Relaxed crystal structures

NiVO3 (C2), relaxed in r2SCAN+U:
{"group": "C2", "cell": {"a": 8.608, "b": 5.013, "c": 5.406, "beta": 122.7}, "sites": [["Ni", "4c", 0.1021, 0, 0.304], ["V", "4c", 0.1016, 0.4913, 0.7978], ["O", "2a", 0, 0.3246, 0], ["O", "2b", 0, 0.2069, 0.5], ["O", "4c", 0.1402, 0.6413, 0.4877], ["O", "4c", 0.1692, 0.8437, 0.0035]]}
